Relaxed structures: I41/amd TiO2(101) on C2221 BaNb2O6(010)

4 cells of TiO2(101) on 1 of BaNb2O6(010), with [010] along [100]; the film is strained by +2.3% and +0.5% in the plane and −1.0% along its normal. The learned potential PET-MAD placed the film on the substrate, for up to three pairs of terminations. DFT then relaxed up to 6 Å on each side of the interface, with the rest of the substrate held and the rest of the film rigid, and the same atoms of each slab alone.

The interface (12 Ba, 24 Nb, 168 O and 48 Ti atoms), relaxed in r2SCAN+rVV10:
252
Lattice="7.7481 0 0 0 10.291 0 0 0 53.76" pbc="T T F"
O 2.145 5.665 7.347
O 5.612 9.771 7.34
O 6.029 2.461 8.506
O 1.72 2.679 8.51
Ba 3.873 7.713 8.516
O 0.125 0.293 8.748
O 7.624 4.846 8.747
Nb 5.693 0.52 8.761
Nb 2.049 4.622 8.767
O 3.744 0.775 8.872
O 4.002 4.357 8.889
Ba 0.001 7.717 9.209
Nb 1.81 0.953 9.264
Nb 5.935 4.185 9.265
O 5.578 6.231 9.912
O 2.163 6.31 9.9
O 5.583 9.124 9.897
O 2.17 9.202 9.912
O 5.97 1.124 11.024
O 1.778 4.018 11.028
O 1.719 1.225 11.084
O 6.029 3.915 11.084
O 7.736 6.285 11.606
O 0.013 9.147 11.608
Nb 2.041 5.707 11.781
Nb 5.865 6.056 11.832
Nb 1.888 9.38 11.833
Nb 5.713 9.727 11.779
O 3.888 5.453 12.079
O 3.862 9.976 12.078
Ba 3.875 2.573 12.173
O 2.237 7.697 12.574
O 5.515 7.737 12.575
Ba 0.002 2.572 12.662
O 1.502 0 13.548
O 6.291 0 13.548
O 1.457 5.146 13.548
O 6.247 5.146 13.548
Ba 0 7.718 14.434
O 2.228 2.57 14.517
O 5.52 2.576 14.517
O 3.87 0.347 15.006
O 3.878 4.798 15.006
Ba 3.874 7.718 15.116
Nb 5.663 0.748 15.242
Nb 2.086 4.397 15.242
Nb 1.812 0.793 15.297
Nb 5.936 4.353 15.297
O 0.008 1.198 15.504
O 7.74 3.948 15.504
O 1.688 6.265 16.006
O 6.064 6.263 16.035
O 1.685 9.174 16.035
O 6.06 9.172 16.006
O 2.186 1.119 17.209
O 5.559 1.117 17.18
O 2.19 4.028 17.18
O 5.562 4.026 17.209
O 3.866 6.343 17.711
O 3.882 9.093 17.711
Nb 2.062 5.938 17.918
Nb 5.686 9.498 17.918
Nb 5.96 5.894 17.974
Nb 1.788 9.543 17.974
Ba 0 2.573 18.099
O 0.004 5.493 18.209
O 7.744 9.944 18.209
O 1.646 7.715 18.698
O 6.102 7.721 18.698
Ba 3.874 2.573 18.781
O 2.417 0 19.667
O 5.376 0 19.667
O 2.373 5.146 19.667
O 5.331 5.146 19.667
Ba 3.858 7.767 20.483
O 1.623 2.622 20.613
O 6.12 2.579 20.607
O 0.003 0.377 21.127
O 7.736 4.819 21.171
Ba 7.719 7.714 21.176
Nb 1.782 0.876 21.322
Nb 5.958 4.314 21.337
Nb 5.676 0.733 21.456
Nb 2.093 4.465 21.472
O 3.873 1.196 21.57
O 3.88 3.961 21.617
O 5.459 6.343 22.066
O 2.143 9.094 22.053
O 2.203 6.251 22.196
O 5.577 9.219 22.181
O 1.761 1.113 23.264
O 6.036 1.207 23.304
O 6.027 4.113 23.326
O 1.758 4.02 23.371
O 7.626 6.339 23.715
Nb 5.836 6.078 23.85
Nb 1.924 9.414 23.851
O 0.091 9.365 24.001
Nb 5.667 9.659 24.231
Nb 2.047 5.832 24.267
Ba 3.956 2.601 24.354
O 3.789 10.063 24.443
O 2.294 7.699 24.553
O 5.481 7.802 24.564
O 3.885 5.422 24.67
Ba 0.122 2.572 24.9
O 6.189 0.255 25.746
O 1.017 5.25 25.695
O 2.345 2.461 26.673
O 6.088 2.645 26.755
O 0.342 7.768 26.76
O 4.196 7.737 26.863
O 6.214 5.581 27.334
Ti 0.397 6.068 27.424
O 0.423 0.479 27.495
O 4.226 0.47 27.62
Ti 6.155 0.828 27.567
Ti 2.301 0.933 27.704
Ti 4.296 6.108 27.651
O 2.392 5.679 27.77
O 0.397 4.096 28.118
O 4.26 4.111 28.111
Ti 6.263 3.761 28.228
Ti 0.387 8.879 28.236
O 2.308 9.258 28.161
O 6.196 9.31 28.249
Ti 2.392 3.85 28.304
Ti 4.23 8.919 28.285
O 6.269 1.929 29.1
O 0.36 7.031 29.085
O 2.301 1.938 29.154
O 4.433 7.017 29.175
O 2.366 4.129 30.206
O 6.18 4.146 30.208
O 0.426 9.267 30.224
O 4.21 9.255 30.239
Ti 6.213 2.309 30.979
Ti 0.396 7.443 30.97
O 0.406 1.941 31.148
O 4.274 1.927 31.115
Ti 2.335 2.285 31.056
O 2.351 7.061 31.105
Ti 4.276 7.434 31.051
O 6.227 7.085 31.177
O 6.209 0.449 31.662
O 2.341 0.464 31.704
O 0.416 5.582 31.67
O 4.277 5.594 31.709
Ti 0.41 0.11 31.806
Ti 4.284 0.11 31.806
Ti 2.347 5.255 31.806
Ti 6.221 5.255 31.806
O 2.346 3.378 32.554
O 6.221 3.378 32.554
O 0.409 8.524 32.554
O 4.284 8.524 32.554
O 0.41 0.418 33.702
O 4.285 0.418 33.702
O 2.348 5.564 33.702
O 6.222 5.564 33.702
Ti 2.347 3.687 34.45
Ti 6.221 3.687 34.45
Ti 0.41 8.832 34.45
Ti 4.284 8.832 34.45
O 0.41 3.34 34.589
O 4.284 3.34 34.589
O 2.347 8.485 34.589
O 6.221 8.485 34.589
O 2.347 1.862 35.149
O 6.221 1.862 35.149
O 0.41 7.008 35.149
O 4.284 7.008 35.149
Ti 0.41 1.515 35.287
Ti 4.284 1.515 35.287
Ti 2.347 6.661 35.287
Ti 6.221 6.661 35.287
O 2.346 4.784 36.035
O 6.221 4.784 36.035
O 0.409 9.93 36.035
O 4.284 9.93 36.035
O 0.41 1.824 37.183
O 4.285 1.824 37.183
O 2.348 6.969 37.183
O 6.222 6.969 37.183
Ti 2.347 5.093 37.931
Ti 6.221 5.093 37.931
Ti 0.41 10.238 37.931
Ti 4.284 10.238 37.931
O 0.41 4.746 38.069
O 4.284 4.746 38.069
O 2.347 9.891 38.069
O 6.221 9.891 38.069
O 2.347 3.268 38.63
O 6.221 3.268 38.63
O 0.41 8.414 38.63
O 4.284 8.414 38.63
Ti 0.41 2.921 38.768
Ti 4.284 2.921 38.768
Ti 2.347 8.067 38.768
Ti 6.221 8.067 38.768
O 0.409 1.044 39.516
O 4.284 1.044 39.516
O 2.346 6.19 39.516
O 6.221 6.19 39.516
O 0.41 3.23 40.664
O 4.285 3.23 40.664
O 2.348 8.375 40.664
O 6.222 8.375 40.664
Ti 0.41 1.353 41.412
Ti 4.284 1.353 41.412
Ti 2.347 6.498 41.412
Ti 6.221 6.498 41.412
O 2.347 1.006 41.55
O 6.221 1.006 41.55
O 0.41 6.151 41.55
O 4.284 6.151 41.55
O 2.347 4.671 42.07
O 6.221 4.671 42.07
O 0.41 9.817 42.07
O 4.284 9.817 42.07
Ti 0.418 4.289 42.19
Ti 4.292 4.289 42.19
Ti 2.355 9.434 42.19
Ti 6.229 9.434 42.19
O 0.408 2.503 43.011
O 4.282 2.503 43.011
O 2.345 7.649 43.011
O 6.219 7.649 43.011
O 0.405 4.753 44.072
O 4.279 4.753 44.072
O 2.342 9.898 44.072
O 6.216 9.898 44.072
Ti 0.393 2.879 45.038
Ti 4.267 2.879 45.038
Ti 2.33 8.025 45.038
Ti 6.204 8.025 45.038
O 2.344 2.528 45.092
O 6.218 2.528 45.092
O 0.407 7.674 45.092
O 4.281 7.674 45.092
Ti 2.34 0.562 45.563
Ti 6.214 0.562 45.563
Ti 0.403 5.707 45.563
Ti 4.277 5.707 45.563
O 0.406 1.042 45.743
O 4.28 1.042 45.743
O 2.343 6.188 45.743
O 6.217 6.188 45.743
O 0.403 4.102 46.433
O 4.277 4.102 46.433
O 2.34 9.248 46.433
O 6.214 9.248 46.433

The strained slab of I41/amd TiO2(101) alone (96 O and 48 Ti atoms), relaxed in r2SCAN+rVV10:
144
Lattice="7.7481 0 0 0 10.291 0 0 0 33.6" pbc="T T F"
O 2.352 2.517 6.975
O 6.226 2.517 6.975
O 0.415 7.663 6.975
O 4.289 7.663 6.975
O 0.414 0.421 7.667
O 4.289 0.421 7.667
O 2.352 5.567 7.667
O 6.226 5.567 7.667
Ti 2.352 0.913 7.83
Ti 6.226 0.913 7.83
Ti 0.415 6.058 7.83
Ti 4.289 6.058 7.83
O 0.414 4.091 8.316
O 4.288 4.091 8.316
O 2.351 9.237 8.316
O 6.225 9.237 8.316
Ti 2.354 3.742 8.377
Ti 6.228 3.742 8.377
Ti 0.417 8.888 8.377
Ti 4.291 8.888 8.377
O 2.352 1.85 9.333
O 6.226 1.85 9.333
O 0.415 6.996 9.333
O 4.289 6.996 9.333
O 2.352 4.107 10.396
O 6.226 4.107 10.396
O 0.415 9.253 10.396
O 4.289 9.253 10.396
Ti 2.351 2.323 11.215
Ti 6.225 2.323 11.215
Ti 0.414 7.468 11.215
Ti 4.288 7.468 11.215
O 0.415 1.94 11.33
O 4.289 1.94 11.33
O 2.352 7.085 11.33
O 6.226 7.085 11.33
O 2.352 0.453 11.881
O 6.226 0.453 11.881
O 0.415 5.598 11.881
O 4.289 5.598 11.881
Ti 0.416 0.119 11.993
Ti 4.29 0.119 11.993
Ti 2.353 5.264 11.993
Ti 6.227 5.264 11.993
O 2.353 3.388 12.742
O 6.227 3.388 12.742
O 0.416 8.533 12.742
O 4.29 8.533 12.742
O 0.417 0.428 13.889
O 4.291 0.428 13.889
O 2.354 5.573 13.889
O 6.228 5.573 13.889
Ti 2.353 3.696 14.638
Ti 6.227 3.696 14.638
Ti 0.416 8.842 14.638
Ti 4.29 8.842 14.638
O 0.416 3.349 14.776
O 4.29 3.349 14.776
O 2.353 8.495 14.776
O 6.227 8.495 14.776
O 2.353 1.872 15.337
O 6.227 1.872 15.337
O 0.416 7.017 15.337
O 4.29 7.017 15.337
Ti 0.416 1.525 15.475
Ti 4.29 1.525 15.475
Ti 2.353 6.67 15.475
Ti 6.227 6.67 15.475
O 2.353 4.793 16.223
O 6.227 4.793 16.223
O 0.416 9.939 16.223
O 4.29 9.939 16.223
O 0.417 1.833 17.37
O 4.291 1.833 17.37
O 2.354 6.979 17.37
O 6.228 6.979 17.37
Ti 2.353 5.102 18.119
Ti 6.227 5.102 18.119
Ti 0.416 10.247 18.119
Ti 4.29 10.247 18.119
O 0.416 4.755 18.257
O 4.29 4.755 18.257
O 2.353 9.9 18.257
O 6.227 9.9 18.257
O 2.353 3.278 18.818
O 6.227 3.278 18.818
O 0.416 8.423 18.818
O 4.29 8.423 18.818
Ti 0.416 2.93 18.955
Ti 4.29 2.93 18.955
Ti 2.353 8.076 18.955
Ti 6.227 8.076 18.955
O 0.416 1.054 19.704
O 4.29 1.054 19.704
O 2.353 6.199 19.704
O 6.227 6.199 19.704
O 0.417 3.239 20.851
O 4.291 3.239 20.851
O 2.354 8.385 20.851
O 6.228 8.385 20.851
Ti 0.416 1.362 21.6
Ti 4.29 1.362 21.6
Ti 2.353 6.508 21.6
Ti 6.227 6.508 21.6
O 2.353 1.015 21.738
O 6.227 1.015 21.738
O 0.416 6.161 21.738
O 4.29 6.161 21.738
O 2.353 4.681 22.257
O 6.227 4.681 22.257
O 0.416 9.826 22.257
O 4.29 9.826 22.257
Ti 0.424 4.298 22.378
Ti 4.298 4.298 22.378
Ti 2.361 9.444 22.378
Ti 6.235 9.444 22.378
O 0.414 2.513 23.198
O 4.288 2.513 23.198
O 2.351 7.658 23.198
O 6.225 7.658 23.198
O 0.411 4.762 24.259
O 4.285 4.762 24.259
O 2.348 9.908 24.259
O 6.222 9.908 24.259
Ti 0.399 2.889 25.226
Ti 4.273 2.889 25.226
Ti 2.336 8.034 25.226
Ti 6.21 8.034 25.226
O 2.35 2.538 25.28
O 6.224 2.538 25.28
O 0.413 7.683 25.28
O 4.287 7.683 25.28
Ti 2.346 0.571 25.75
Ti 6.221 0.571 25.75
Ti 0.409 5.717 25.75
Ti 4.284 5.717 25.75
O 0.412 1.052 25.93
O 4.286 1.052 25.93
O 2.349 6.197 25.93
O 6.223 6.197 25.93
O 0.409 4.112 26.621
O 4.283 4.112 26.621
O 2.346 9.257 26.621
O 6.22 9.257 26.621
